Relaxed structures from a DFT study of Re on Mo's site beside an adatom of H in free-standing monolayer 2H-MoTe2

They can include metastable forms and reference structures, such as a clean host or a free molecule. Learned potentials proposed many of the starting structures, and made any amorphous part.

A slab (HMo35ReTe72, charge -2, net moment 4 μB), relaxed in r2SCAN+rVV10:
109
Lattice="21.2375 0 0 -10.6187 18.3922 0 0 0 20" pbc="T T F"
Te 1.773 5.228 8.101
Te 6.978 14.244 8.1
Te 7.067 2.019 8.21
Te 10.633 2.041 8.196
Te 14.193 2.034 8.233
Te -1.756 5.115 8.229
Te 5.301 5.101 8.185
Te 8.854 5.095 8.188
Te 12.407 5.099 8.201
Te 15.955 5.085 8.233
Te -3.54 8.175 8.19
Te -0.014 8.203 8.186
Te 3.539 8.203 8.156
Te 7.089 8.17 8.156
Te 10.635 8.178 8.188
Te 14.169 8.165 8.196
Te -5.305 11.237 8.204
Te -1.775 11.248 8.176
Te 5.285 11.227 8.156
Te 1.749 11.253 8.154
Te 8.852 11.253 8.184
Te 12.405 11.264 8.21
Te -7.025 14.303 8.164
Te -3.536 14.304 8.221
Te -0.01 14.307 8.176
Te 3.508 14.304 8.186
Te -5.28 17.327 8.164
Te -1.765 17.369 8.204
Te 1.77 17.372 8.19
Te 5.312 17.357 8.229
Te 3.5 2.007 8.281
Te 17.749 2.015 8.28
Te 10.632 14.359 8.281
Te 0.052 2.084 8.357
Te 8.842 17.308 8.357
Te -8.999 17.459 8.53
Mo 5.314 9.194 9.946
Mo 10.63 -0.002 9.99
Mo 8.857 3.05 9.984
Mo 15.957 3.05 10.038
Mo 5.326 3.08 9.994
Mo 12.398 3.06 9.999
Mo 1.839 3.368 10.01
Mo 7.078 6.141 9.962
Mo 10.626 6.128 9.978
Mo 14.168 6.127 9.999
Mo -3.525 6.164 10.008
Mo 0.038 6.182 9.991
Mo 3.524 6.182 9.96
Mo -5.302 9.189 9.99
Mo -1.78 9.222 9.98
Mo 1.771 9.232 9.958
Mo 8.84 9.194 9.962
Mo 12.407 9.199 9.984
Mo -3.522 12.245 9.991
Mo 3.51 12.244 9.958
Mo 10.614 12.241 9.994
Mo -7.043 12.283 10.006
Mo -0.003 12.264 9.971
Mo 7.028 12.251 9.96
Mo 8.622 15.116 10.009
Mo -5.296 15.32 10.025
Mo -1.746 15.321 9.991
Mo 1.743 15.324 9.98
Mo 5.285 15.269 9.991
Mo -3.54 18.352 10.006
Mo 3.519 18.364 10.008
Mo -1.753 3.138 10.072
Mo -8.679 15.201 10.061
Mo -6.885 18.31 10.062
Mo 7.026 18.344 10.071
Re 20.947 0.171 10.257
Te 3.551 8.216 11.749
Te 5.279 11.21 11.749
Te -8.882 17.39 11.732
Te 7.078 2.037 11.778
Te 10.621 2.041 11.785
Te 14.161 2.028 11.798
Te 17.728 2.028 11.843
Te 3.53 2.056 11.77
Te 0.134 2.331 11.834
Te 5.306 5.134 11.757
Te 8.842 5.109 11.759
Te 12.388 5.11 11.782
Te 15.944 5.116 11.798
Te -1.752 5.196 11.819
Te -3.533 8.201 11.794
Te 0.006 8.229 11.764
Te 7.077 8.176 11.753
Te 10.616 8.182 11.759
Te 14.162 8.175 11.785
Te -5.292 11.226 11.786
Te -1.757 11.247 11.784
Te 1.761 11.246 11.767
Te 8.827 11.232 11.757
Te 12.394 11.246 11.778
Te -3.507 14.287 11.785
Te 0.001 14.292 11.784
Te 3.496 14.274 11.765
Te 10.605 14.308 11.769
Te 8.67 17.113 11.832
Te 5.244 17.313 11.819
Te -1.749 17.364 11.786
Te 1.751 17.353 11.793
H 20.773 0.269 11.892
Te 1.812 5.289 11.865
Te 6.945 14.181 11.866
Te -6.992 14.258 11.9
Te -5.224 17.32 11.899

A slab (HMo35ReTe72, charge -2), relaxed in r2SCAN+rVV10:
109
Lattice="21.2375 0 0 -10.6187 18.3922 0 0 0 20" pbc="T T F"
Te 1.788 5.208 8.128
Te 3.538 8.213 8.138
Te 5.275 11.223 8.138
Te 7.003 14.241 8.129
Te 3.581 2.044 8.202
Te 7.107 2.016 8.214
Te 10.654 2.029 8.212
Te 14.219 2.019 8.25
Te -1.756 5.127 8.218
Te 5.322 5.108 8.19
Te 8.882 5.089 8.181
Te 12.435 5.083 8.216
Te 15.98 5.07 8.249
Te -3.54 8.183 8.211
Te -0.015 8.202 8.198
Te 7.097 8.165 8.151
Te 10.654 8.157 8.181
Te 14.19 8.153 8.212
Te 8.857 11.231 8.191
Te 12.427 11.231 8.215
Te -5.316 11.257 8.217
Te -1.797 11.264 8.197
Te 1.733 11.262 8.162
Te -0.034 14.318 8.197
Te 3.509 14.306 8.199
Te 10.64 14.27 8.202
Te -7.119 14.351 8.241
Te -5.368 17.384 8.24
Te -1.787 17.369 8.217
Te 1.764 17.368 8.211
Te 5.302 17.351 8.218
Te 17.79 1.992 8.323
Te -3.593 14.337 8.256
Te 0.078 2.128 8.351
Te 8.816 17.262 8.353
Te -9.125 17.531 8.594
Mo 3.534 6.208 9.947
Mo 5.311 9.196 9.936
Mo 7.01 12.23 9.948
Mo 12.422 3.042 10.014
Mo 5.348 3.063 9.989
Mo 8.881 3.059 9.99
Mo 1.991 3.292 9.993
Mo 7.11 6.136 9.954
Mo 10.643 6.118 9.981
Mo 14.196 6.114 10.014
Mo -3.507 6.164 10.025
Mo 0.026 6.165 9.994
Mo -5.299 9.208 10.008
Mo -1.779 9.23 9.994
Mo 1.78 9.233 9.957
Mo 8.861 9.167 9.954
Mo 12.411 9.173 9.991
Mo 3.514 12.235 9.957
Mo 10.641 12.232 9.989
Mo -7.056 12.282 10.024
Mo -3.55 12.263 10.013
Mo -0.018 12.273 9.984
Mo 8.764 15.022 9.994
Mo -1.775 15.337 10.013
Mo 1.737 15.32 9.994
Mo 5.295 15.289 9.994
Mo 3.529 18.348 10.025
Mo -3.546 18.363 10.023
Mo -0.004 18.379 10.007
Mo 3.614 0.091 10.084
Mo 15.979 3.037 10.054
Mo -1.697 3.191 10.083
Mo 12.347 15.219 10.085
Mo -5.37 15.363 10.052
Mo 7.007 18.268 10.084
Re 20.729 0.295 10.278
Te 5.325 5.147 11.733
Te 3.557 8.221 11.749
Te 7.083 8.173 11.739
Te 5.279 11.202 11.75
Te 8.824 11.208 11.732
Te -9.054 17.49 11.72
Te 7.109 2.049 11.785
Te 10.635 2.036 11.795
Te 14.185 2.014 11.815
Te 17.777 2 11.824
Te 3.611 2.124 11.842
Te 0.218 2.363 11.821
Te 8.86 5.112 11.766
Te 12.407 5.099 11.788
Te 15.967 5.102 11.816
Te 1.838 5.265 11.821
Te -3.529 8.208 11.806
Te 0.017 8.224 11.763
Te 10.622 8.164 11.767
Te 14.173 8.166 11.795
Te -5.308 11.244 11.812
Te 1.757 11.248 11.767
Te 12.4 11.213 11.786
Te -1.771 11.258 11.797
Te 6.979 14.17 11.822
Te 10.586 14.205 11.843
Te -3.561 14.318 11.798
Te -0.016 14.298 11.797
Te 3.507 14.267 11.762
Te 8.683 17.024 11.82
Te 1.746 17.346 11.806
Te -1.772 17.369 11.812
H 20.348 0.516 11.864
Te -1.737 5.207 11.853
Te -7.096 14.305 11.871
Te 5.242 17.295 11.854
Te -5.317 17.386 11.872

A slab (HMo35ReTe72, charge -2), relaxed in HSE06:
109
Lattice="21.0747 0 0 -10.5374 18.2512 0 0 0 20" pbc="T T F"
Te -1.76 5.19 8.077
Te -8.684 17.175 8.089
Te 3.513 2.003 8.182
Te 7.039 2.032 8.18
Te 10.558 2.033 8.216
Te 1.713 5.06 8.21
Te 5.256 5.06 8.2
Te 8.793 5.075 8.202
Te 12.327 5.056 8.238
Te -3.517 8.128 8.22
Te -0.001 8.146 8.191
Te 3.516 8.112 8.188
Te 7.034 8.117 8.204
Te 10.544 8.113 8.217
Te 14.057 8.102 8.213
Te -5.267 11.153 8.196
Te -1.762 11.167 8.178
Te 1.749 11.156 8.181
Te 5.284 11.168 8.221
Te 8.787 11.185 8.24
Te 12.293 11.153 8.212
Te -7.016 14.18 8.217
Te -3.505 14.187 8.175
Te -0.011 14.191 8.192
Te 3.489 14.173 8.219
Te 10.535 14.226 8.241
Te -5.241 17.226 8.191
Te -1.758 17.231 8.177
Te 1.726 17.229 8.219
Te -0.06 1.96 8.35
Te 14.09 2.008 8.265
Te 15.847 5.037 8.26
Te 7.029 14.247 8.273
Te 5.194 17.193 8.274
Te 17.657 1.958 8.447
Te 8.79 17.35 8.459
Mo 7.047 0.004 9.967
Mo 1.793 3.018 9.978
Mo 5.281 3.014 9.969
Mo 8.783 3.045 9.982
Mo 12.308 3.024 10.022
Mo -1.691 3.405 10.018
Mo -3.439 6.112 10.009
Mo -0.072 6.138 9.978
Mo 3.495 6.091 9.971
Mo 7.027 6.081 9.981
Mo 10.544 6.081 9.998
Mo 14.075 6.098 10.015
Mo -5.278 9.147 9.994
Mo 1.765 9.145 9.971
Mo 5.271 9.122 9.985
Mo 8.785 9.13 9.999
Mo 12.302 9.126 10
Mo -1.751 9.173 9.979
Mo -7.014 12.149 9.992
Mo 3.483 12.143 9.99
Mo -3.505 12.177 9.977
Mo -0.012 12.164 9.974
Mo 7.022 12.191 10.024
Mo 10.571 12.179 10.014
Mo -5.232 15.195 9.974
Mo -1.769 15.205 9.972
Mo 1.719 15.188 9.998
Mo -8.736 15.253 10.004
Re -10.187 18.093 10.009
Mo -7.02 18.191 9.972
Mo -0.039 18.24 9.987
Mo 15.802 3.042 10.074
Mo 5.184 15.164 10.053
Mo 8.816 15.193 10.069
Mo 3.43 18.212 10.051
Mo 6.799 18.102 10.232
Te -0.026 1.976 11.655
Te 1.724 5.064 11.74
Te 5.248 5.054 11.744
Te -5.234 17.231 11.747
Te 8.96 17.326 11.725
Te 3.524 2.005 11.763
Te 7.027 2.025 11.762
Te 10.523 2.023 11.776
Te 14.044 2.014 11.834
Te 17.711 2.118 11.751
Te 8.777 5.068 11.771
Te 12.309 5.07 11.786
Te 15.846 5.099 11.808
Te 3.505 8.103 11.761
Te 7.022 8.104 11.771
Te 10.541 8.11 11.781
Te 14.06 8.121 11.792
Te -3.503 8.152 11.768
Te 0.007 8.152 11.758
Te 1.732 11.139 11.773
Te 5.259 11.142 11.777
Te 12.312 11.148 11.792
Te -5.254 11.163 11.778
Te -1.76 11.17 11.774
Te 8.793 11.163 11.785
Te 3.429 14.116 11.805
Te -6.989 14.184 11.762
Te -3.504 14.19 11.772
Te -0.036 14.178 11.769
Te 7.015 14.209 11.826
Te 10.59 14.199 11.82
Te -1.782 17.226 11.771
Te 1.646 17.208 11.802
Te -1.725 5.226 11.923
Te 4.957 17.061 11.916
Te -8.637 17.189 11.895
H 6.717 18.064 11.915

A slab (HMo35ReTe72), relaxed in r2SCAN+rVV10:
109
Lattice="21.2375 0 0 -10.6187 18.3922 0 0 0 20" pbc="T T F"
Te 17.556 2.128 8.112
Te -8.722 17.298 8.085
Te 3.537 2.002 8.207
Te 7.075 2.035 8.192
Te 10.592 2.049 8.205
Te 14.1 2.061 8.212
Te -1.801 5.089 8.188
Te 1.746 5.057 8.191
Te 5.287 5.09 8.217
Te 8.825 5.117 8.205
Te 12.354 5.13 8.196
Te 15.885 5.154 8.212
Te 0 8.138 8.221
Te -3.541 8.172 8.196
Te 3.537 8.157 8.206
Te 7.069 8.182 8.197
Te 10.601 8.193 8.206
Te 14.142 8.197 8.204
Te -5.287 11.23 8.204
Te -1.747 11.224 8.204
Te 1.789 11.231 8.2
Te 5.324 11.253 8.207
Te 8.855 11.271 8.215
Te 12.395 11.25 8.191
Te -7.033 14.278 8.213
Te -3.5 14.285 8.192
Te 0.027 14.296 8.206
Te 3.573 14.326 8.22
Te 10.657 14.331 8.21
Te 7.114 14.354 8.191
Te -5.263 17.348 8.217
Te -1.748 17.359 8.203
Te 1.772 17.376 8.197
Te 5.312 17.41 8.189
Te -0.052 1.929 8.328
Te 8.92 17.477 8.325
Mo 7.115 0.004 9.999
Mo 10.628 -0.001 9.999
Mo 14.146 0.007 10
Mo 17.604 0.171 10.002
H 19.123 1.223 9.999
Mo 1.782 3.041 10
Mo 5.311 3.027 9.999
Mo 8.822 3.068 9.998
Mo 12.344 3.094 9.999
Mo 15.868 3.101 10
Mo 19.275 3.065 10.002
Mo -0.019 6.065 9.999
Mo 3.499 6.107 9.998
Mo 7.06 6.142 9.997
Mo 10.596 6.145 9.997
Mo 17.689 6.141 9.999
Mo 14.112 6.159 9.998
Mo -5.303 9.19 9.998
Mo -1.775 9.18 9.998
Mo 1.779 9.187 9.998
Mo 5.31 9.197 9.997
Mo 8.83 9.211 9.997
Mo 12.376 9.221 9.997
Mo -7.064 12.234 9.998
Mo 0.025 12.248 9.998
Mo -3.511 12.253 9.998
Mo 3.553 12.263 9.998
Mo 7.083 12.31 9.998
Mo 10.652 12.28 9.998
Mo -5.252 15.293 9.999
Mo -1.748 15.311 9.999
Mo 1.784 15.342 9.999
Mo 8.876 15.336 9.999
Mo -8.776 15.367 9.999
Mo 5.358 15.377 9.999
Re -10.269 18.187 10.001
Mo -7.081 18.318 10
Te -0.051 1.93 11.674
Te 8.92 17.475 11.677
Te 3.538 2.003 11.792
Te 7.076 2.036 11.805
Te 10.592 2.049 11.792
Te 14.099 2.062 11.787
Te -1.801 5.092 11.813
Te 1.747 5.059 11.807
Te 5.288 5.091 11.779
Te 8.825 5.118 11.79
Te 12.353 5.131 11.801
Te 15.884 5.155 11.786
Te 0.001 8.139 11.775
Te -3.541 8.173 11.801
Te 3.538 8.158 11.789
Te 7.069 8.182 11.797
Te 10.601 8.194 11.788
Te 14.141 8.198 11.792
Te -5.287 11.23 11.792
Te -1.746 11.224 11.792
Te 1.789 11.23 11.795
Te 12.394 11.249 11.804
Te 5.324 11.252 11.788
Te 8.855 11.27 11.78
Te -7.033 14.277 11.785
Te -3.5 14.284 11.805
Te 0.027 14.295 11.791
Te 3.572 14.324 11.777
Te 10.657 14.33 11.788
Te 7.114 14.352 11.806
Te -5.262 17.348 11.781
Te -1.748 17.358 11.794
Te 1.772 17.375 11.801
Te 5.31 17.408 11.812
Te 17.554 2.129 11.89
Te -8.72 17.297 11.915

A slab (HMo35ReTe72), relaxed in HSE06:
109
Lattice="21.0747 0 0 -10.5374 18.2512 0 0 0 20" pbc="T T F"
Te 17.421 2.114 8.129
Te -8.647 17.163 8.095
Te 3.509 1.988 8.224
Te 7.018 2.023 8.202
Te 10.508 2.036 8.213
Te 13.989 2.047 8.221
Te 1.733 5.02 8.208
Te -1.79 5.057 8.201
Te 5.245 5.052 8.237
Te 8.755 5.079 8.224
Te 12.257 5.093 8.212
Te 15.762 5.117 8.229
Te -3.516 8.108 8.21
Te 0 8.071 8.238
Te 3.51 8.092 8.223
Te 7.015 8.116 8.214
Te 10.518 8.128 8.224
Te 14.031 8.133 8.221
Te -5.248 11.138 8.213
Te -1.734 11.132 8.211
Te 1.775 11.138 8.206
Te 5.284 11.16 8.215
Te 8.787 11.18 8.229
Te 12.299 11.159 8.202
Te -6.978 14.163 8.219
Te -3.474 14.17 8.193
Te 0.026 14.182 8.203
Te 3.547 14.212 8.223
Te 7.059 14.239 8.192
Te 10.574 14.218 8.216
Te -5.219 17.214 8.219
Te -1.736 17.226 8.206
Te 1.757 17.242 8.195
Te 5.268 17.276 8.186
Te -0.056 1.923 8.343
Te 8.85 17.344 8.336
Mo 7.06 0.003 9.997
Mo 14.035 0.001 9.994
Mo 17.459 0.164 9.999
H 18.985 1.206 9.994
Mo 1.765 3.022 10.01
Mo 5.271 3.004 10.007
Mo 8.752 3.041 10.004
Mo 12.245 3.068 10.003
Mo 15.743 3.078 10.004
Mo 19.124 3.051 10.008
Mo -0.021 6.014 10.011
Mo 3.47 6.06 10.011
Mo 7.004 6.095 10.01
Mo 10.514 6.097 10.009
Mo 14.002 6.112 10.009
Mo 17.552 6.097 10.009
Mo -5.263 9.118 10.005
Mo -1.764 9.108 10.004
Mo 1.765 9.116 10.004
Mo 5.271 9.124 10.005
Mo 8.761 9.138 10.007
Mo 12.279 9.15 10.007
Mo 14.065 12.135 9.999
Mo -3.485 12.158 9.996
Mo 0.026 12.152 9.993
Mo 3.525 12.165 9.994
Mo 7.025 12.216 9.998
Mo 10.572 12.185 10
Mo -8.709 15.24 9.998
Mo -5.208 15.175 9.994
Mo -1.734 15.189 9.989
Mo 1.768 15.224 9.988
Mo 8.804 15.212 9.996
Mo 5.32 15.262 9.992
Re -10.184 18.051 10.002
Mo -7.013 18.174 10.001
Mo 0.01 18.249 9.993
Te -0.058 1.917 11.67
Te 8.848 17.34 11.662
Te 3.51 1.982 11.788
Te 7.021 2.014 11.803
Te 10.509 2.027 11.786
Te 13.988 2.038 11.779
Te 1.732 5.019 11.813
Te 5.245 5.05 11.783
Te -1.791 5.055 11.818
Te 8.756 5.074 11.792
Te 12.257 5.087 11.802
Te 15.761 5.113 11.787
Te -3.515 8.113 11.803
Te 0 8.077 11.774
Te 3.509 8.098 11.791
Te 7.014 8.12 11.802
Te 10.518 8.131 11.792
Te 14.032 8.136 11.794
Te -5.245 11.145 11.787
Te -1.732 11.141 11.783
Te 1.774 11.148 11.788
Te 5.281 11.169 11.783
Te 8.785 11.187 11.775
Te 12.3 11.165 11.803
Te -6.975 14.165 11.774
Te -3.47 14.173 11.792
Te 0.027 14.185 11.776
Te 3.544 14.216 11.759
Te 7.056 14.243 11.797
Te 10.573 14.221 11.78
Te -5.215 17.209 11.775
Te -1.733 17.221 11.779
Te 1.756 17.237 11.787
Te 5.264 17.271 11.803
Te 17.42 2.107 11.878
Te -8.645 17.158 11.905

A slab (HMo35ReTe72, charge +2), relaxed in HSE06:
109
Lattice="21.0747 0 0 -10.5374 18.2512 0 0 0 20" pbc="T T F"
Te 0.002 2.012 8.218
Te 3.521 2.038 8.178
Te 7.029 2.035 8.169
Te 10.541 2.035 8.179
Te 14.052 2.03 8.213
Te -1.754 5.057 8.2
Te 1.76 5.064 8.179
Te 5.274 5.073 8.167
Te 8.782 5.072 8.171
Te 12.292 5.068 8.179
Te 15.801 5.071 8.189
Te -3.513 8.104 8.18
Te 0.003 8.107 8.172
Te 3.517 8.108 8.174
Te 7.027 8.111 8.166
Te 10.536 8.111 8.167
Te 14.047 8.112 8.172
Te -5.272 11.155 8.171
Te -1.755 11.153 8.174
Te 1.761 11.153 8.172
Te 5.276 11.154 8.181
Te 8.78 11.153 8.183
Te 12.292 11.151 8.168
Te -7.034 14.204 8.183
Te -3.514 14.2 8.172
Te 0.007 14.202 8.181
Te 3.522 14.2 8.201
Te 7.027 14.2 8.202
Te 10.534 14.188 8.182
Te -5.27 17.244 8.17
Te -1.756 17.245 8.178
Te 1.762 17.247 8.197
Te -8.794 17.254 8.207
Te 17.553 2.021 8.253
Te 5.28 17.247 8.259
Te 8.784 17.25 8.287
Re 0.029 0.015 10.008
Mo 3.516 0.009 9.971
Mo 7.016 0.01 9.962
Mo 10.533 0.01 9.973
Mo 14.038 0.006 10.014
Mo -1.739 3.034 10.012
Mo 1.761 3.036 9.981
Mo 5.277 3.049 9.963
Mo 8.781 3.045 9.964
Mo 12.288 3.048 9.983
Mo 15.794 3.067 10.01
Mo 0.011 6.083 9.971
Mo 3.517 6.074 9.963
Mo 7.025 6.087 9.959
Mo 10.536 6.088 9.962
Mo 14.044 6.09 9.971
Mo 17.559 6.078 9.979
Mo -1.753 9.121 9.962
Mo 1.757 9.123 9.961
Mo 5.277 9.122 9.962
Mo 8.781 9.119 9.962
Mo 12.289 9.127 9.96
Mo 15.803 9.127 9.962
Mo -3.517 12.171 9.959
Mo 0.005 12.168 9.963
Mo 3.515 12.157 9.972
Mo 7.028 12.171 9.98
Mo 10.546 12.164 9.97
Mo 14.041 12.168 9.962
Mo -5.271 15.221 9.963
Mo -1.759 15.213 9.964
Mo 1.756 15.215 9.981
Mo 5.277 15.198 10.013
Mo 8.798 15.177 10.006
Mo 12.277 15.22 9.978
Mo 17.556 0.015 10.101
Te 3.517 8.109 11.748
Te -5.27 11.157 11.75
Te -1.758 11.155 11.748
H 17.454 0.04 11.834
Te 0.033 2.027 11.783
Te 3.538 2.039 11.764
Te 7.029 2.035 11.756
Te 10.523 2.037 11.765
Te 14.022 2.05 11.794
Te 17.554 2.186 11.824
Te -1.739 5.104 11.774
Te 1.77 5.078 11.763
Te 5.278 5.075 11.755
Te 8.779 5.075 11.751
Te 12.281 5.085 11.762
Te 15.786 5.117 11.783
Te -3.513 8.123 11.755
Te 0.006 8.119 11.755
Te 7.028 8.108 11.755
Te 10.536 8.112 11.753
Te 14.044 8.124 11.754
Te 1.752 11.144 11.756
Te 5.269 11.138 11.76
Te 8.788 11.137 11.756
Te 12.3 11.143 11.757
Te -7.019 14.194 11.752
Te -3.514 14.196 11.751
Te -0.011 14.191 11.758
Te 3.489 14.162 11.776
Te 7.031 14.164 11.799
Te 10.564 14.156 11.787
Te -8.751 17.243 11.765
Te -5.26 17.241 11.759
Te -1.768 17.241 11.753
Te 1.713 17.236 11.782
Te 5.135 17.158 11.828
Te 8.902 17.179 11.776

A slab (HMo35ReTe72, charge +1, net moment 1 μB), relaxed in HSE06:
109
Lattice="21.0747 0 0 -10.5374 18.2512 0 0 0 20" pbc="T T F"
Te -8.725 17.214 8.141
Te -0.008 1.995 8.25
Te 3.528 2.017 8.178
Te 7.037 2.027 8.164
Te 10.54 2.028 8.187
Te 14.043 2.016 8.227
Te -1.758 5.071 8.178
Te 1.76 5.052 8.172
Te 5.275 5.065 8.171
Te 8.785 5.071 8.176
Te 12.292 5.063 8.188
Te 15.799 5.059 8.208
Te -3.514 8.1 8.179
Te 0.005 8.098 8.176
Te 3.522 8.104 8.173
Te 7.031 8.112 8.168
Te 10.537 8.111 8.175
Te 14.045 8.107 8.179
Te -5.267 11.144 8.171
Te -1.752 11.143 8.172
Te 1.761 11.143 8.167
Te 5.281 11.156 8.182
Te 8.783 11.166 8.196
Te 12.292 11.151 8.168
Te -7.023 14.188 8.19
Te -3.504 14.183 8.164
Te 0.006 14.187 8.179
Te 3.519 14.19 8.208
Te 7.032 14.219 8.202
Te 10.534 14.207 8.189
Te -5.245 17.228 8.168
Te -1.752 17.23 8.174
Te 1.743 17.233 8.193
Te 5.238 17.231 8.243
Te 17.542 2.021 8.263
Te 8.791 17.315 8.355
Mo 7.033 0.002 9.958
Mo 1.784 3.038 9.973
Mo 5.287 3.032 9.959
Mo 8.778 3.041 9.965
Mo 12.282 3.043 9.991
Mo -1.776 3.091 10.008
Mo 15.781 3.052 10.024
Mo -3.502 6.084 9.981
Mo 0.007 6.068 9.967
Mo 3.513 6.072 9.959
Mo 7.027 6.087 9.96
Mo 10.537 6.086 9.968
Mo 14.038 6.09 9.978
Mo -1.755 9.116 9.961
Mo 1.763 9.119 9.958
Mo 5.281 9.121 9.962
Mo 8.781 9.121 9.965
Mo 12.289 9.132 9.964
Mo 15.807 9.121 9.964
Mo 3.51 12.141 9.97
Mo 14.048 12.149 9.962
Mo -3.51 12.162 9.958
Mo 0.007 12.154 9.961
Mo 7.021 12.187 9.983
Mo 10.562 12.176 9.972
Mo -8.777 15.236 9.976
Mo -5.247 15.204 9.959
Mo -1.758 15.197 9.961
Mo 1.743 15.206 9.981
Mo 5.272 15.195 10.016
Mo 8.795 15.175 10.01
Re -10.33 18.205 9.996
Mo -7.007 18.221 9.964
Mo -0.015 18.246 9.974
Mo 3.464 18.231 10.02
Mo 17.431 0.016 10.118
Te 0.025 2.009 11.737
Te 5.275 5.065 11.745
Te 0.01 8.108 11.745
Te 3.52 8.102 11.744
Te -1.754 11.144 11.747
Te 8.791 11.151 11.749
Te -7.007 14.182 11.74
Te 8.906 17.261 11.714
H 17.285 0.031 11.84
Te 3.543 2.018 11.751
Te 7.031 2.025 11.755
Te 10.516 2.028 11.764
Te 14.012 2.031 11.799
Te 17.565 2.188 11.832
Te -1.737 5.116 11.79
Te 1.77 5.063 11.758
Te 8.777 5.072 11.751
Te 12.28 5.08 11.769
Te 15.79 5.111 11.779
Te -3.511 8.121 11.758
Te 7.029 8.107 11.755
Te 10.536 8.114 11.754
Te 14.044 8.123 11.757
Te -5.263 11.148 11.75
Te 1.751 11.131 11.757
Te 5.272 11.138 11.759
Te 12.302 11.147 11.763
Te 3.482 14.145 11.769
Te -3.506 14.181 11.753
Te -0.013 14.175 11.756
Te 7.036 14.182 11.805
Te 10.566 14.181 11.783
Te -8.686 17.21 11.815
Te -5.238 17.226 11.751
Te -1.77 17.225 11.753
Te 1.686 17.219 11.79
Te 5.072 17.123 11.859

A slab (HMo35ReTe72, charge +1, net moment 1 μB), relaxed in HSE06:
109
Lattice="21.0747 0 0 -10.5374 18.2512 0 0 0 20" pbc="T T F"
Te -8.723 17.217 8.143
Te 3.527 2.021 8.181
Te 7.036 2.031 8.166
Te 10.54 2.033 8.188
Te 14.042 2.021 8.227
Te -1.757 5.074 8.179
Te 1.761 5.055 8.173
Te 5.275 5.069 8.175
Te 8.784 5.075 8.177
Te 12.292 5.068 8.188
Te 15.8 5.064 8.211
Te -3.514 8.104 8.178
Te 0.006 8.101 8.178
Te 3.523 8.108 8.174
Te 7.032 8.116 8.169
Te 10.537 8.116 8.178
Te 14.045 8.112 8.18
Te -5.266 11.148 8.173
Te -1.751 11.147 8.172
Te 1.763 11.147 8.167
Te 5.282 11.16 8.184
Te 8.784 11.171 8.198
Te 12.293 11.156 8.17
Te -7.021 14.191 8.192
Te -3.504 14.188 8.165
Te 0.007 14.191 8.18
Te 3.521 14.195 8.209
Te 7.034 14.223 8.204
Te 10.536 14.212 8.194
Te -5.245 17.233 8.172
Te -1.752 17.234 8.174
Te 1.744 17.237 8.192
Te 5.242 17.237 8.246
Te -0.011 1.997 8.258
Te 17.54 2.025 8.262
Te 8.794 17.318 8.356
Mo 7.035 0.007 9.96
Mo 10.524 -0.001 9.974
Mo 1.785 3.043 9.977
Mo 5.287 3.035 9.961
Mo 8.777 3.046 9.966
Mo 12.283 3.048 9.991
Mo -1.784 3.096 10.01
Mo 15.781 3.055 10.024
Mo -3.5 6.091 9.982
Mo 0.008 6.069 9.968
Mo 3.511 6.076 9.961
Mo 7.028 6.092 9.962
Mo 10.537 6.089 9.969
Mo 14.037 6.095 9.979
Mo -5.267 9.124 9.965
Mo -1.756 9.12 9.961
Mo 1.765 9.124 9.958
Mo 5.282 9.124 9.963
Mo 8.78 9.126 9.967
Mo 12.291 9.137 9.966
Mo 3.51 12.146 9.971
Mo -3.508 12.167 9.959
Mo 0.008 12.157 9.961
Mo 7.023 12.192 9.985
Mo 10.562 12.178 9.975
Mo 14.048 12.153 9.964
Mo -8.773 15.24 9.979
Mo -5.246 15.206 9.961
Mo -1.758 15.202 9.962
Mo 1.745 15.211 9.981
Mo 5.274 15.2 10.017
Mo 8.795 15.18 10.013
Re -10.327 18.202 10
Mo -7.008 18.226 9.968
Mo 3.464 18.236 10.02
Mo 17.437 0.023 10.12
Te 0.022 2.011 11.736
Te 5.275 5.069 11.746
Te 0.01 8.112 11.744
Te 3.52 8.107 11.746
Te -1.753 11.148 11.747
Te -7.005 14.185 11.744
Te 8.908 17.264 11.719
H 17.296 0.032 11.841
Te 3.543 2.022 11.754
Te 7.032 2.029 11.757
Te 10.517 2.032 11.764
Te 14.01 2.036 11.799
Te 17.562 2.193 11.836
Te -1.738 5.121 11.792
Te 1.77 5.067 11.762
Te 8.777 5.077 11.753
Te 12.281 5.084 11.77
Te 15.79 5.116 11.779
Te -3.51 8.126 11.76
Te 7.029 8.112 11.757
Te 10.536 8.118 11.755
Te 14.045 8.127 11.758
Te 1.752 11.136 11.757
Te 5.272 11.142 11.76
Te -5.261 11.152 11.751
Te 8.791 11.155 11.752
Te 12.303 11.15 11.766
Te -3.504 14.185 11.755
Te -0.012 14.179 11.755
Te 3.483 14.151 11.769
Te 7.036 14.187 11.808
Te 10.568 14.184 11.785
Te -8.683 17.212 11.82
Te -5.236 17.23 11.752
Te -1.768 17.229 11.754
Te 1.687 17.223 11.79
Te 5.075 17.131 11.857
